Relaxed point defects in V2SiO5 (Fddd)

Each is one defect in a periodic cell, named by the atoms that it adds and removes. Nearby atoms may have rearranged, and its site needn't be the most stable one. Unless it was free, the lattice is the bulk crystal's, which may come from another functional.

One V vacancy (O50Si10V19, net moment 1 μB), relaxed in r2SCAN:
79
Lattice="-3.8326 -7.4744 6.2322 3.8326 7.4744 6.2322 -3.8326 11.2116 -24.9286" pbc="T T T"
O -3.835 9.308 -19.382
V -5.95 5.439 -18.632
O -5.764 7.35 -18.071
O -1.919 11.171 -18.01
O -2.865 8.39 -17.146
Si -2.873 12.146 -17.128
O -6.47 4.862 -17.031
O -1.888 13.116 -16.28
O -3.819 11.201 -16.205
V -5.732 3.758 -15.558
V -3.857 9.308 -15.637
O -3.879 7.469 -14.933
O -1.986 9.333 -14.843
O -5.815 5.562 -14.712
O -0.987 13.982 -14.021
Si -4.812 6.579 -13.947
O -3.847 5.626 -13.061
O -1.774 11.355 -13.142
V -3.837 3.742 -12.458
V -1.916 5.606 -12.464
V -0.025 14.898 -12.503
O -3.878 9.235 -11.89
O -0.078 13.088 -11.771
O -1.873 7.437 -11.742
O -2.826 4.67 -10.906
Si -2.886 8.412 -10.921
O -1.924 9.433 -10.087
O -3.798 7.466 -9.963
O 0.033 11.207 -9.966
V -5.771 0.012 -9.326
V -3.826 5.602 -9.333
V 0 9.343 -9.348
O -3.833 3.703 -8.769
O -1.928 5.537 -8.625
Si -4.779 2.811 -7.807
Si -0.94 6.518 -7.787
O -0.983 10.269 -7.794
O -3.831 1.85 -6.908
O -1.91 7.476 -6.906
V -1.906 1.89 -6.229
V -1.926 9.321 -6.236
O -1.923 3.736 -5.558
O -0.002 9.361 -5.557
O -2.85 0.943 -4.67
Si -2.892 4.694 -4.677
Si 0.947 8.401 -4.658
O -1.905 5.674 -3.84
O 0 7.508 -3.695
V -0.006 5.61 -3.131
V 1.938 11.199 -3.139
O -3.865 0.004 -2.499
O -0.034 3.746 -2.502
O -1.909 1.779 -2.377
O -1.006 6.542 -1.558
Si -0.946 2.8 -1.543
O -3.754 -1.876 -0.693
O -1.96 3.774 -0.722
O 0.045 1.976 -0.574
V -3.808 -3.687 0.039
V 0.004 7.469 -0.007
O 0.015 5.585 0.597
O -2.059 -0.144 0.678
Si 0.979 4.633 1.482
O -2.846 -2.77 1.557
O 1.983 5.649 2.248
O -1.847 1.879 2.379
O 0.047 3.743 2.469
V -1.916 -3.737 3.116
V 1.899 7.454 3.093
V 0.024 1.904 3.173
O -0.014 0.011 3.741
O -1.944 -1.905 3.816
O 2.637 6.35 4.567
Si -0.959 -0.935 4.663
O -0.968 2.821 4.681
O -1.913 0.04 5.545
O 1.932 3.861 5.607
V 2.117 5.773 6.168
O 0.003 1.904 6.918
